Relaxed structures: amorphous SiO2/HfO2 with an oxide layer of 50% Be and 50% Nd

Each slab has the added oxide between SiO2 below and HfO2 above. Learned potentials melted, quenched and relaxed it. DFT then relaxed only its middle, for up to 12 steps.

A slab (Be4Hf24Nd4O106Si24), relaxed in r2SCAN:
162
Lattice="10.5 0 0 0 10.5 0 0 0 28" pbc="T T F"
O 8.038 7.598 5.028
O 1.297 8.131 5.113
O 9.515 9.741 5.05
O 1.614 5.299 5.231
O 1.598 0.231 5.278
O 8.597 4.931 5.413
O 2.584 2.646 5.527
O 6.602 9.758 5.507
Si 0.568 9.525 5.611
Si 8.099 9.102 5.657
O 4.185 0.449 5.988
O 0.085 3.268 6.025
Si 1.607 3.85 6.035
Si 8.619 6.443 5.992
Si 1.216 6.733 5.954
Si 2.69 1.112 6.11
O 10.165 6.702 6.393
Si 9.147 3.828 6.489
Si 5.559 10.349 6.646
O 7.977 2.748 6.655
O 0.426 9.484 7.237
O 2.138 6.81 7.289
O 8.351 9.051 7.269
O 6.371 1.012 7.394
O 7.773 6.522 7.364
O 2.039 4.202 7.554
O 2.243 1.185 7.68
O 9.152 0.88 7.855
Si 7.746 1.691 7.85
O 5.19 9.317 7.878
O 9.245 4.48 7.997
Si 9.56 9.828 8.025
Si 2.451 5.575 8.302
Si 8.066 5.465 8.545
O 4.051 5.562 8.547
O 6.657 4.666 8.624
Si 2.589 1.233 9.281
O 4.156 0.749 9.371
O 7.375 2.135 9.373
Si 5.325 5.117 9.433
Si 4.99 9.87 9.375
O 1.504 5.803 9.541
O 9.772 9.22 9.556
O 2.44 2.759 9.937
O 8.47 6.07 9.939
O 6.443 10.173 10.019
O 1.788 0.277 10.263
O 4.955 3.836 10.313
O 4.296 8.748 10.32
Si 7.026 1.085 10.562
O 5.526 6.367 10.568
Si 1.558 6.161 11.088
Si 10.005 8.688 11.084
O 8.389 0.809 11.302
O 0.394 7.279 11.326
Si 4.449 7.445 11.255
O 5.767 1.608 11.548
Si 2.199 3.176 11.492
O 3.008 6.776 11.458
Be 1.43 0.443 11.747
Si 5.216 3.159 11.744
O 1.553 4.667 11.785
Nd 7.776 6.355 12.018
O 8.659 8.509 11.969
O 0.215 9.839 12.068
O 1.274 2.066 12.222
O 3.666 3.063 12.324
O 6.378 3.883 12.573
O 5.038 7.926 12.685
Hf 8.726 0.169 13.12
O 2.241 10.427 13.24
Be 7.719 3.392 13.43
Nd 4.746 10.468 13.446
Be 0.947 9.538 13.539
O 8.827 2.136 13.554
O 8.463 4.857 13.621
O 6.965 10.441 13.73
O 6.798 6.902 14.03
O 3.48 7.191 14.427
Si 5.193 7.321 14.398
O 0.991 8.246 14.411
Nd 1.675 1.78 14.513
O 10.332 10.338 14.647
O 3.925 1.498 14.96
Be 8.777 2.52 15.049
O 7.26 3.165 15.036
O 5.262 8.817 15.148
Si 2.078 7.316 15.154
Hf 7.354 5.233 15.253
O 5.327 6.033 15.524
O 1.401 5.925 15.577
O 10.057 2.284 15.88
Hf 0.255 9.369 16.399
O 8.912 4.827 16.533
O 2.045 8.203 16.621
Nd 5.283 2.328 16.65
O 6.877 0.507 16.862
O 3.93 4.337 16.936
O 9.877 7.598 16.887
O 1.2 0.838 16.991
O 7.06 7.495 17.016
Hf 5.772 9.259 17.041
O 6.545 4.345 17.098
Hf 0.103 5.688 17.08
O 1.056 3.77 17.175
Si 0.254 2.309 17.415
O 4.237 10.47 17.53
Hf 5.23 5.864 17.564
O 4.511 7.819 17.769
O 9.357 9.784 17.895
O 9.314 2.369 18.266
Hf 8.371 7.727 18.431
Hf 2.686 0.67 18.521
Hf 7.972 0.713 18.499
Hf 2.738 4.057 18.463
Hf 7.982 4.233 18.483
O 3.804 2.349 18.556
Hf 2.715 7.553 18.554
O 1.376 5.979 18.732
O 9.244 5.884 18.768
O 6.902 9.366 18.942
O 1.272 2.257 18.966
O 6.839 2.408 18.958
O 3.804 5.78 18.988
O 1.726 9.336 18.977
O 6.697 5.846 19.052
O 2.65 0.62 20.622
O 7.901 0.62 20.626
O 2.648 4.12 20.624
O 7.9 4.12 20.628
O 2.65 7.62 20.621
O 7.902 7.619 20.627
O 0.122 0.62 20.815
O 5.372 0.62 20.819
O 0.12 4.121 20.819
O 5.37 4.118 20.818
O 0.121 7.62 20.818
O 5.374 7.619 20.818
Hf 1.236 2.371 21.106
Hf 6.488 2.37 21.111
Hf 1.236 5.871 21.105
Hf 6.487 5.868 21.109
Hf 1.237 9.37 21.103
Hf 6.488 9.369 21.108
Hf 3.9 0.618 22.208
Hf 9.153 0.618 22.209
Hf 3.899 4.117 22.209
Hf 9.15 4.119 22.212
Hf 3.901 7.618 22.205
Hf 9.151 7.62 22.211
O 2.605 2.372 22.581
O 5.047 2.369 22.635
O 7.857 2.372 22.586
O 10.298 2.368 22.632
O 2.604 5.874 22.579
O 5.045 5.867 22.631
O 7.855 5.871 22.585
O 10.298 5.87 22.633
O 2.606 9.373 22.578
O 5.047 9.368 22.631
O 7.856 9.372 22.584
O 10.299 9.37 22.631

A slab (Be4Hf24Nd4O106Si24), relaxed in r2SCAN:
162
Lattice="10.5 0 0 0 10.5 0 0 0 28" pbc="T T F"
O 3.55 8.438 5.148
O 6.117 7.909 5.21
O 0.806 8.001 5.343
O 8.722 7.001 5.381
O 2.307 5.9 5.59
O 5.354 0.035 5.807
Si 2.321 7.546 5.77
Si 4.986 8.916 5.835
O 6.654 5.325 5.851
Si 7.18 6.887 5.941
O 6.625 2.439 6.212
Si 10.06 7.42 6.247
Si 6.469 0.862 6.732
O 7.717 10.283 6.676
O 0.992 3.598 6.783
Si 6.401 3.985 6.793
Si 1.484 5.181 6.838
O 0.138 6.085 7.008
O 9.618 8.591 7.299
O 4.889 4.062 7.363
O 7.299 7.582 7.426
O 2.421 7.739 7.385
O 4.834 8.659 7.441
Si 8.091 9.01 7.663
O 7.447 4.266 7.992
Si 1.266 2.675 8.118
O 2.571 5.163 8.064
O 0.709 1.144 8.231
Si 3.432 8.661 8.235
O 2.777 10.134 8.228
O 2.889 2.609 8.309
O 6.251 1.048 8.357
Si 3.678 4.028 8.429
Si 1.54 0.111 9.196
O 7.907 9.607 9.15
O 0.997 3.54 9.46
Si 6.675 0.065 9.628
Si 7.685 4.221 9.591
O 3.176 8.048 9.698
O 0.491 9.479 9.754
O 9.021 3.357 9.902
O 4.158 4.334 9.968
O 5.495 9.53 10.043
O 7.934 5.724 10.167
O 2.126 0.886 10.436
O 6.552 3.431 10.423
O 5.404 6.801 10.417
Si 10.393 3.877 10.538
O 7.108 0.944 10.923
O 10.388 5.439 10.892
Si 4.548 5.566 11.009
O 9.427 7.795 11.155
Si 5.546 8.306 11.152
Si 0.132 8.896 11.23
Si 9.011 6.244 11.279
Si 2.919 7.733 11.26
O 3.081 6.117 11.466
Si 6.626 2.342 11.666
Nd 2.972 2.417 11.658
O 1.492 8.188 11.801
O 0.363 3.08 11.86
O 6.841 8.374 12.029
O 4.156 8.455 12.012
O 5.188 2.125 12.35
O 5.28 4.938 12.302
O 10.248 9.94 12.395
O 7.733 2.814 12.763
O 8.571 5.716 12.757
O 2.878 0.708 13.03
Be 8 4.265 13.371
Si 0.23 3.092 13.489
Nd 8.067 9.352 13.578
O 10.313 1.592 13.878
O 1.689 3.543 13.947
Si 5.365 5.152 13.923
Hf 1.306 10.419 13.882
O 9.497 3.931 14.173
O 5.058 6.706 14.232
O 9.407 7.891 14.425
O 6.838 4.664 14.462
O 4.159 4.257 14.552
O 6.857 0.739 14.799
Nd 4.525 1.682 14.834
Hf 9.622 6.079 14.786
O 1.681 8.773 14.839
Hf 8.553 1.773 15.05
O 2.042 1.07 15.31
O 1.012 5.942 15.282
O 6.47 8.674 15.268
Si 5.396 7.522 15.608
O 9.337 0.147 15.687
Hf 2.474 4.529 15.661
Be 6.319 10.119 16.016
O 4.138 8.211 16.341
O 4.832 0.135 16.416
O 8.677 5.878 16.507
Hf 2.075 7.857 16.532
O 5.746 3.017 16.582
O 8.488 2.978 16.615
O 5.879 6.318 16.635
O 3.088 2.938 16.764
O 3.097 6.006 16.759
Hf 6.974 4.555 16.953
Hf 2 1.207 17.232
O 2.203 9.75 17.392
O 7.21 9.906 17.413
O 0.301 7.674 17.552
O 0.225 1.429 17.897
Nd 9.623 9.789 17.883
O 0.272 4.519 17.995
Be 7.011 8.54 18.198
Hf 4.277 9.732 18.234
Be 6.974 0.682 18.306
Hf 9.692 6.195 18.308
Hf 4.591 2.907 18.372
Hf 9.557 2.968 18.391
Hf 4.418 6.301 18.384
O 5.756 4.636 18.54
O 5.61 8.18 18.571
O 5.609 1.083 18.708
O 8.322 7.912 18.733
O 3.19 1.177 18.823
O 8.306 1.229 18.828
O 8.274 4.596 18.758
O 3.102 7.906 18.777
O 3.303 4.568 18.901
O 4.324 2.834 20.469
O 9.573 2.831 20.468
O 4.324 6.323 20.468
O 9.573 6.328 20.467
O 4.327 9.824 20.463
O 9.579 9.826 20.467
O 1.794 2.827 20.658
O 7.044 2.828 20.662
O 1.795 6.325 20.659
O 7.045 6.326 20.664
O 1.799 9.827 20.666
O 7.05 9.825 20.656
Hf 2.91 1.078 20.948
Hf 8.162 1.078 20.944
Hf 2.914 4.577 20.95
Hf 8.163 4.577 20.95
Hf 2.914 8.075 20.946
Hf 8.165 8.076 20.949
Hf 5.579 9.824 22.047
Hf 0.325 2.827 22.052
Hf 5.576 2.826 22.054
Hf 0.327 6.326 22.053
Hf 5.576 6.325 22.055
Hf 0.326 9.825 22.055
O 4.279 1.079 22.419
O 9.527 1.08 22.42
O 4.28 4.584 22.428
O 9.531 4.584 22.425
O 4.283 8.077 22.418
O 9.533 8.078 22.425
O 1.47 1.078 22.477
O 6.721 1.074 22.469
O 1.474 4.574 22.476
O 6.724 4.573 22.479
O 1.476 8.074 22.475
O 6.725 8.078 22.476

A slab (Be4Hf24Nd4O106Si24), relaxed in r2SCAN:
162
Lattice="10.5 0 0 0 10.5 0 0 0 28" pbc="T T F"
O 10.174 3.996 5.019
O 0.719 6.55 5.086
O 10.313 9.225 5.179
O 7.575 3.194 5.32
O 9.475 1.37 5.41
O 2.319 4.42 5.397
O 6.128 1.006 5.496
Si 9.132 2.937 5.727
O 4.923 3.544 5.671
Si 0.816 5 5.651
Si 0.765 8.012 5.79
O 4.152 6.164 5.939
O 2.261 8.677 5.85
Si 6.217 2.586 5.998
Si 10.264 0.127 6.064
O 5.412 8.695 6.073
O 3.888 0.28 6.25
Si 3.755 4.588 6.17
O 1.303 0.606 6.279
Si 5.433 10.312 6.391
Si 2.505 10.096 6.652
Si 4.936 7.294 6.816
O 0.504 5.069 7.249
O 9.269 3.171 7.331
O 6.242 6.45 7.263
O 0.287 7.834 7.334
O 9.679 10.195 7.526
O 6.409 2.52 7.623
O 3.454 4.271 7.734
O 8.171 8.088 7.684
O 6.099 10.469 7.874
Si 9.75 4.507 8.116
O 4.032 7.667 8.12
Si 9.619 8.668 8.084
O 8.523 5.543 8.242
O 2.544 9.824 8.244
Si 7.463 6.754 8.256
Si 6.594 1.3 8.684
Si 3.118 3.962 9.24
Si 3.237 8.653 9.169
O 8.041 1.52 9.348
O 2.754 2.344 9.318
O 9.964 3.737 9.529
O 2.12 5.101 9.684
O 6.804 6.926 9.747
O 9.715 8.665 9.702
O 2.001 7.762 9.773
O 5.452 1.334 9.875
Si 9.192 2.408 10.188
Si 4.08 2.116 10.287
O 4.376 3.735 10.314
O 4.167 9.245 10.349
Si 2.06 6.395 10.643
O 10.24 1.344 10.724
Si 9.233 8.547 11.226
Be 4.609 10.404 11.23
Si 7.16 7.295 11.258
O 8.34 3.141 11.356
O 7.524 8.986 11.354
O 3.604 1.135 11.467
O 0.723 6.076 11.517
O 3.355 6.525 11.579
O 8.737 6.994 11.552
Nd 1.312 1.182 12.233
O 1.266 3.437 12.344
O 10.144 9.265 12.289
O 6.132 6.857 12.419
O 5.613 10.367 12.574
Si 0.679 4.889 12.674
Be 7.026 9.631 12.754
Si 8.376 3.64 12.885
O 6.912 4.381 13.013
O 2.038 8.768 13
O 9.615 4.713 13.19
Hf 3.387 7.475 13.3
Be 0.56 8.551 13.328
Si 6.1 5.63 13.605
O 1.685 5.639 13.78
O 8.473 2.386 13.866
O 4.5 5.441 13.891
O 7.754 9.366 14.034
Si 4.909 0.023 14.072
O 3.522 0.843 14.182
O 4.527 8.951 14.37
O 0.638 0.823 14.555
O 0.092 7.847 14.61
O 6.781 6.113 14.943
Nd 8.847 0.649 15.132
O 5.899 0.611 15.226
Hf 2.945 5.021 15.217
O 3.01 7.301 15.351
O 2.128 3.218 15.483
Nd 8.34 7.555 15.457
Hf 2.184 1.119 15.678
Be 3.772 8.681 15.781
Hf 1.108 7.765 16.344
O 2.399 9.502 16.416
O 1.705 5.728 16.707
O 9.174 2.239 16.78
O 9.604 5.901 16.817
O 4.191 5.167 16.879
O 10.002 8.975 16.889
O 4.205 2.067 16.965
Nd 0.288 3.855 16.964
O 4.746 9.102 17.032
Hf 5.656 0.418 17.215
O 7.563 10.373 17.4
Hf 5.53 3.773 17.479
O 1.568 1.469 17.601
O 7.638 7.589 17.778
O 7.094 4.699 17.943
O 6.503 2.082 18.154
O 1.959 7.586 18.316
Hf 2.975 5.734 18.485
Hf 8.551 5.922 18.491
Hf 8.835 9.105 18.48
Hf 8.472 2.08 18.578
Hf 3.404 8.944 18.563
Hf 2.995 2.248 18.655
O 1.953 3.983 18.659
O 4.229 0.378 19.001
O 9.508 3.854 19.013
O 9.542 0.462 19.138
O 4.455 3.894 19.104
O 4.351 7.299 19.102
O 9.77 7.428 19.201
O 3.179 2.161 20.734
O 8.429 2.163 20.738
O 3.17 5.647 20.737
O 8.42 5.647 20.739
O 3.177 9.151 20.736
O 8.429 9.151 20.737
O 0.453 2.153 20.929
O 5.704 2.156 20.931
O 0.447 5.649 20.933
O 5.696 5.655 20.938
O 0.453 9.147 20.925
O 5.699 9.152 20.932
Hf 4.588 0.405 21.22
Hf 9.84 0.4 21.219
Hf 4.583 3.903 21.224
Hf 9.83 3.899 21.224
Hf 4.583 7.402 21.224
Hf 9.835 7.398 21.221
Hf 1.92 2.152 22.316
Hf 7.171 2.155 22.321
Hf 1.915 5.647 22.32
Hf 7.167 5.652 22.324
Hf 1.919 9.148 22.316
Hf 7.169 9.152 22.318
O 0.772 0.398 22.744
O 3.211 0.404 22.685
O 6.023 0.404 22.746
O 8.463 0.404 22.685
O 3.207 3.901 22.695
O 8.457 3.903 22.7
O 0.768 7.401 22.749
O 3.207 7.4 22.691
O 8.459 7.4 22.689
O 0.765 3.899 22.75
O 6.016 3.903 22.753
O 6.018 7.407 22.754

A slab (Be4Hf24Nd4O106Si24), relaxed in r2SCAN:
162
Lattice="10.5 0 0 0 10.5 0 0 0 28" pbc="T T F"
O 3.506 0.895 5.09
O 6.03 0.002 5.217
O 0.724 1.404 5.24
O 8.492 1.073 5.318
O 3.828 8.836 5.529
Si 4.524 10.298 5.753
Si 2.151 1.126 5.973
Si 9.848 1.529 6.097
O 7.426 4.479 6.146
O 1.508 7.546 6.09
Si 7.138 0.727 6.163
O 4.62 3.964 6.202
O 1.972 4.996 6.299
O 9.909 5.659 6.38
O 9.697 3.078 6.504
Si 2.565 8.672 6.573
O 6.497 2.115 6.733
O 1.912 10.171 6.695
Si 6.124 3.7 6.805
Si 0.924 6.165 6.764
O 2.488 2.455 6.869
Si 3.104 3.962 6.869
Si 8.919 4.444 6.852
O 7.571 10.186 7.346
O 4.598 0.019 7.391
O 9.974 0.565 7.41
O 3.237 8.404 8.047
Si 8.942 10.105 8.229
O 6.092 4.233 8.348
O 3.309 4.565 8.334
O 0.801 6.593 8.333
O 8.658 4.427 8.47
O 9.435 8.549 8.463
Si 4.135 9.627 8.676
Si 0.035 7.671 9.26
O 2.967 0.058 9.41
Si 7.328 4.531 9.395
O 8.838 0.246 9.676
Si 3.052 4.685 9.929
O 5.01 9.126 9.941
O 1.004 8.753 9.966
O 7.266 6.002 10.091
O 3.985 5.953 10.395
O 9.75 6.902 10.441
O 1.578 4.902 10.539
Si 1.983 9.918 10.509
O 7.468 3.448 10.611
O 3.682 3.404 10.738
O 7.7 8.547 10.715
Si 8.194 7.016 10.974
Si 8.135 10.066 10.954
O 6.884 0.494 11.204
O 1.13 0.555 11.262
O 9.766 2.4 11.543
Si 4.537 9.051 11.542
O 2.89 9.139 11.613
Si 8.303 3.04 11.943
Be 1.335 5.611 11.853
Si 4.004 6.265 11.985
Si 10.361 1 12.142
O 9.285 10.217 12.134
O 4.918 7.594 12.182
Si 4.046 3.349 12.316
O 5.027 10.256 12.443
O 5.249 2.322 12.484
O 2.485 6.473 12.503
O 8.248 6.794 12.54
Si 6.173 1.004 12.607
O 4.627 4.9 12.744
O 7.636 1.932 12.932
O 8.515 4.271 12.957
O 0.226 5.656 12.966
O 2.813 2.903 13.262
Be 9.119 5.737 13.259
Nd 0.646 7.915 13.608
O 0.123 1.218 13.707
O 6.392 0.516 14.26
Nd 0.359 3.629 14.295
Be 2.851 1.88 14.467
O 3.567 0.48 14.682
Nd 6.806 4.758 14.706
O 9.368 8.779 14.82
O 8.947 5.939 14.895
Nd 8.655 0.497 14.986
O 2.168 8.381 15.09
Si 5.095 0.133 15.16
O 4.974 8.996 15.176
O 9.021 2.827 15.311
Be 3.335 9.326 15.339
O 5.555 3.097 15.376
O 1.916 2.439 15.542
Hf 8.771 7.461 16.227
O 6.757 6.634 16.353
O 5.223 0.735 16.671
O 0.247 6.916 16.735
O 0.272 4.27 16.899
O 3.727 6.772 16.917
O 7.34 9.123 16.914
O 3.508 9.383 17.011
O 0.445 9.553 16.968
O 7.219 4.158 17.079
Hf 5.392 7.999 17.069
Hf 1.875 8.091 17.204
O 7.751 1.491 17.294
Hf 5.603 2.795 17.31
Hf 9.01 3.096 17.267
O 3.731 3.756 17.334
Hf 1.827 2.923 17.448
O 10.46 1.855 17.825
O 8.804 6.683 18.267
O 2.317 1.295 18.439
Hf 3.716 5.471 18.518
Hf 0.172 5.658 18.463
Hf 7.181 10.466 18.473
Hf 0.412 0.073 18.584
Hf 3.93 0.153 18.564
Hf 7.137 5.562 18.581
O 1.928 6.652 18.698
O 5.49 6.681 18.707
O 5.516 1.392 18.919
O 5.497 9.251 18.884
O 1.879 4.216 19.043
O 5.542 4.168 19.022
O 9.022 4.221 19.02
O 9.018 9.823 19.045
O 2.03 9.318 19.063
O 0.257 0.088 20.679
O 3.752 0.086 20.683
O 7.255 0.087 20.685
O 0.258 5.337 20.675
O 3.743 5.338 20.675
O 7.248 5.337 20.671
O 0.257 2.811 20.878
O 3.755 2.81 20.876
O 7.259 2.812 20.873
O 0.251 8.062 20.87
O 3.75 8.062 20.876
O 7.252 8.061 20.867
Hf 2.005 3.928 21.163
Hf 5.505 3.927 21.157
Hf 9.008 3.926 21.16
Hf 2.001 9.179 21.164
Hf 5.502 9.179 21.167
Hf 9.003 9.179 21.163
Hf 0.257 1.34 22.267
Hf 3.756 1.341 22.267
Hf 7.257 1.344 22.267
Hf 0.251 6.593 22.26
Hf 3.748 6.589 22.261
Hf 7.25 6.591 22.256
O 2.004 0.048 22.638
O 5.505 0.049 22.64
O 9.01 0.048 22.637
O 2.002 5.299 22.637
O 5.498 5.298 22.626
O 9.001 5.301 22.627
O 2.008 2.49 22.694
O 5.509 2.491 22.686
O 9.006 2.491 22.693
O 1.997 7.741 22.69
O 5.503 7.738 22.689
O 8.998 7.741 22.687

A slab (Be4Hf24Nd4O106Si24), relaxed in r2SCAN:
162
Lattice="10.5 0 0 0 10.5 0 0 0 29" pbc="T T F"
O 4.682 3.587 5.485
O 3.889 1.062 5.569
O 7.399 4.626 5.597
O 5.248 6.187 5.563
O 4.439 8.883 5.66
O 2.062 2.992 5.922
O 0.279 1.008 6.002
Si 5.783 4.693 5.981
Si 3.622 2.554 6.208
O 9.86 3.636 6.173
O 9.553 6.292 6.331
O 8.658 9.953 6.258
Si 5.192 7.603 6.357
Si 4.602 10.347 6.367
O 6.201 0.14 6.534
Si 0.587 2.57 6.494
Si 8.778 4.847 6.498
O 6.732 8.081 6.635
O 0.325 8.695 6.769
Si 10.162 10.208 6.799
Si 7.301 9.563 7.037
Si 10.303 7.266 7.423
O 5.727 4.439 7.573
O 4.367 7.405 7.728
O 3.867 2.398 7.828
O 4.069 10.345 7.912
O 8.222 4.952 8.044
O 1.017 6.368 8.039
O 0.714 2.523 8.11
O 10.142 0.188 8.353
O 7.586 9.566 8.64
Si 6.739 4.906 8.731
O 9.318 7.638 8.667
Si 4.22 1.172 8.854
Si 10.347 1.604 9.121
Si 4.479 6.776 9.201
O 8.89 2.272 9.255
O 3.265 5.655 9.266
O 6.07 6.265 9.291
Si 1.685 5.981 9.528
Si 8.324 8.493 9.526
O 5.608 1.486 9.573
O 3.092 1.001 9.987
O 6.999 3.965 10.014
O 0.809 4.776 10.17
O 4.293 7.817 10.359
O 0.567 1.426 10.522
Si 8.189 2.988 10.522
O 1.601 7.098 10.698
O 1.501 9.562 10.933
O 6.256 9.951 10.938
Si 1.911 0.618 11.009
Si 6.02 1.042 11.092
O 8.178 8.309 11.057
O 7.473 1.821 11.382
O 9.294 3.694 11.443
Si 0.202 4.497 11.673
Be 4.534 8.019 11.843
Si 1.846 8.249 11.81
Si 6.934 8.991 12.08
O 5.187 1.43 12.367
O 2.174 1.024 12.518
O 10.253 5.827 12.462
O 5.896 7.879 12.505
O 1.294 3.719 12.563
O 3.241 8.397 12.631
Be 1.55 2.286 13.023
O 0.844 8.084 13.113
O 7.569 9.929 13.18
Si 10.422 6.826 13.741
Nd 6.849 1.905 13.874
O 9.122 1.469 14.005
O 9.086 7.464 14.278
O 1.217 2.186 14.519
O 5.968 3.774 14.744
O 0.753 6.095 14.947
Si 10.306 1.553 15.028
Nd 2.501 9.387 15.037
Nd 8.45 9.375 15.211
Nd 1.874 4.202 15.385
Be 5.425 7.634 15.528
O 0.244 0.07 15.626
O 6.202 8.901 15.551
O 6.307 6.323 15.661
O 4.04 0.325 15.832
Si 5.597 4.849 15.82
O 3.856 7.686 15.79
O 6.846 0.784 15.883
Be 5.551 10.218 16.026
O 3.973 5.002 16.08
O 9.966 2.411 16.386
O 1.685 7.759 17.346
O 2.108 2.429 17.373
O 6.158 4.619 17.365
O 8.919 7.78 17.353
O 1.72 5.177 17.506
Hf 3.424 6.61 17.482
O 8.915 0.088 17.636
O 8.999 5.193 17.555
O 1.969 10.348 17.559
Hf 0.329 1.106 17.709
O 5.36 2.225 17.689
O 5.47 10.145 17.727
Hf 3.695 1.077 17.819
Hf 7.252 6.436 17.761
Hf 0.087 6.529 17.845
Hf 7.042 1.049 17.866
O 5.369 7.177 17.906
O 0.131 2.698 19.037
O 7.47 2.668 18.997
Hf 2.009 3.767 19.029
Hf 5.421 3.737 19.062
Hf 8.999 3.94 19.125
Hf 1.858 9.033 19.097
Hf 8.899 9.108 19.08
O 3.774 5.119 19.227
O 3.477 7.855 19.213
Hf 5.36 8.787 19.183
O 0.096 7.906 19.335
O 7.259 7.901 19.267
O 3.639 2.611 19.393
O 7.202 5.218 19.543
O 0.2 5.257 19.548
O 3.662 10.379 19.537
O 0.208 10.463 19.51
O 7.194 10.41 19.587
O 1.94 4.049 21.195
O 5.439 4.048 21.194
O 8.934 4.05 21.197
O 1.95 9.299 21.191
O 5.451 9.298 21.195
O 8.945 9.301 21.192
O 1.943 1.328 21.384
O 5.444 1.327 21.392
O 8.943 1.331 21.388
O 1.944 6.577 21.389
O 5.446 6.578 21.391
O 8.945 6.578 21.39
Hf 0.193 0.216 21.67
Hf 3.693 0.214 21.674
Hf 7.194 0.214 21.678
Hf 0.193 5.465 21.677
Hf 3.694 5.465 21.675
Hf 7.193 5.463 21.679
Hf 1.94 2.8 22.778
Hf 5.44 2.802 22.78
Hf 8.94 2.8 22.781
Hf 1.947 8.052 22.776
Hf 5.448 8.051 22.781
Hf 8.947 8.051 22.778
O 0.196 9.347 23.144
O 0.193 1.653 23.201
O 3.688 1.656 23.2
O 7.192 1.654 23.206
O 0.186 4.096 23.151
O 3.689 4.099 23.152
O 7.184 4.096 23.155
O 0.197 6.905 23.205
O 3.696 6.908 23.2
O 7.198 6.904 23.206
O 7.199 9.347 23.154
O 3.698 9.35 23.152

A slab (Be4Hf24Nd4O106Si24), relaxed in r2SCAN:
162
Lattice="10.5 0 0 0 10.5 0 0 0 29" pbc="T T F"
O 6.951 3.549 5.433
O 6.337 0.711 5.503
O 4.456 2.57 5.803
O 8.089 6.135 5.758
O 9.718 8.455 5.815
Si 6.037 2.273 5.944
O 7.079 8.586 5.985
O 1.895 8.942 5.967
O 0.237 0.528 6.11
O 2.039 2.406 6.44
Si 7.242 4.876 6.405
Si 8.378 7.651 6.35
Si 0.393 9.435 6.409
Si 6.135 9.835 6.424
O 3.613 6.975 6.494
O 4.548 9.423 6.474
O 5.799 5.492 6.799
Si 3.227 8.515 6.822
O 9.952 2.892 6.931
Si 0.662 1.818 7.016
Si 3.451 2.865 7.059
O 3.433 4.455 7.341
Si 4.321 5.8 7.365
O 6.229 2.314 7.542
O 8.01 4.345 7.75
O 8.595 7.397 7.938
O 6.647 10.227 7.921
O 0.296 9.447 8.022
Si 8.977 3.139 8.213
O 2.76 8.645 8.396
Si 6.831 1.205 8.542
O 3.767 2.085 8.476
O 0.946 1.65 8.627
O 8.358 1.677 8.645
O 4.397 6.359 8.861
Si 1.286 8.733 9.083
O 0.512 7.299 9.26
Si 9.361 7.469 9.418
O 9.835 3.448 9.553
Si 4.716 2.496 9.731
O 5.216 4.056 9.756
O 5.973 1.475 9.896
Si 0.27 2.195 10.028
O 9.118 8.977 10.042
Si 4.428 5.432 10.185
O 8.909 6.38 10.534
O 1.189 9.537 10.473
O 2.967 4.879 10.719
O 9.987 0.98 10.756
Si 10.137 9.884 10.942
O 3.788 2.344 11.026
O 1.265 2.853 11.127
O 4.952 6.402 11.337
Si 2.703 3.453 11.466
O 7.428 4.481 11.743
Si 8.249 5.814 11.94
O 7.265 7.054 12.455
O 9.932 9.416 12.459
Si 5.681 6.896 12.718
O 3.052 3.732 13.043
O 1.008 7.241 12.989
Nd 6.591 2.915 13.183
O 9.292 5.562 13.245
O 8.233 1.513 13.42
O 4.816 8.072 13.392
O 4.626 1.588 13.477
Si 0.358 8.638 13.531
Be 0.243 5.982 13.597
O 5.377 5.612 13.733
Nd 3.027 6.255 13.911
O 1.564 9.66 13.914
Si 3.495 2.478 14.076
O 2.037 1.848 14.431
O 1.146 5.134 14.477
Be 8.851 4.862 14.782
O 9.952 8.201 14.778
Be 6.42 5.804 14.886
Si 1.587 0.356 15.023
O 7.295 4.572 15.01
Hf 8.649 1.268 15.258
O 6.481 2.029 15.445
O 6.696 7.22 15.442
O 0.097 0.703 15.518
O 4.026 3.238 15.461
O 9.342 3.338 15.452
Nd 4.964 8.926 15.657
O 3.432 7.138 15.919
O 8.056 9.928 15.917
Hf 8.527 7.749 16.04
O 2.804 10.432 15.999
O 9.168 5.793 16.086
Nd 0.981 3.66 16.224
Si 5.292 2.599 16.371
Hf 8.082 3.996 17.08
O 5.944 3.763 17.325
O 4.693 1.485 17.407
O 8.202 1.785 17.401
O 1.609 5.466 17.62
O 6.36 9.078 17.607
O 1.533 1.769 17.723
Hf 2.735 7.176 17.847
O 1.378 8.81 17.846
O 3.894 8.917 17.852
O 8.856 8.354 17.962
Hf 7.963 10.347 17.998
Hf 2.786 0.13 18.104
O 9.887 3.764 18.239
O 7.5 5.608 18.158
O 4.426 6.711 18.892
Be 8.12 6.849 18.944
O 9.638 0.043 19.131
Hf 0.31 1.833 19.267
Hf 0.471 5.25 19.295
Hf 5.725 5.158 19.267
Hf 0.05 8.634 19.305
Hf 5.373 8.851 19.293
Hf 5.362 2.036 19.39
O 4.252 0.216 19.549
O 4.346 3.669 19.453
O 9.593 6.737 19.512
O 6.818 0.051 19.69
O 1.624 7.058 19.739
O 1.552 0.159 19.77
O 6.905 3.431 19.802
O 6.845 7.237 19.822
O 1.362 3.509 19.866
O 0.409 1.81 21.421
O 5.658 1.81 21.427
O 0.409 5.311 21.422
O 5.659 5.309 21.428
O 0.41 8.809 21.423
O 5.66 8.809 21.427
O 2.937 1.805 21.623
O 8.184 1.805 21.623
O 2.937 5.305 21.621
O 8.185 5.306 21.622
O 2.938 8.805 21.619
O 8.187 8.804 21.623
Hf 1.825 0.055 21.906
Hf 7.074 0.054 21.912
Hf 1.824 3.555 21.906
Hf 7.073 3.555 21.911
Hf 1.824 7.055 21.905
Hf 7.073 7.055 21.911
Hf 4.409 1.803 23.012
Hf 9.662 1.804 23.007
Hf 4.408 5.304 23.011
Hf 9.661 5.305 23.008
Hf 4.409 8.803 23.01
Hf 9.662 8.803 23.009
O 0.456 0.059 23.379
O 3.264 0.054 23.434
O 5.705 0.057 23.384
O 8.516 0.054 23.435
O 0.456 3.556 23.378
O 3.264 3.556 23.433
O 5.705 3.557 23.385
O 8.516 3.555 23.433
O 0.457 7.058 23.38
O 3.263 7.054 23.433
O 5.705 7.058 23.385
O 8.516 7.054 23.436
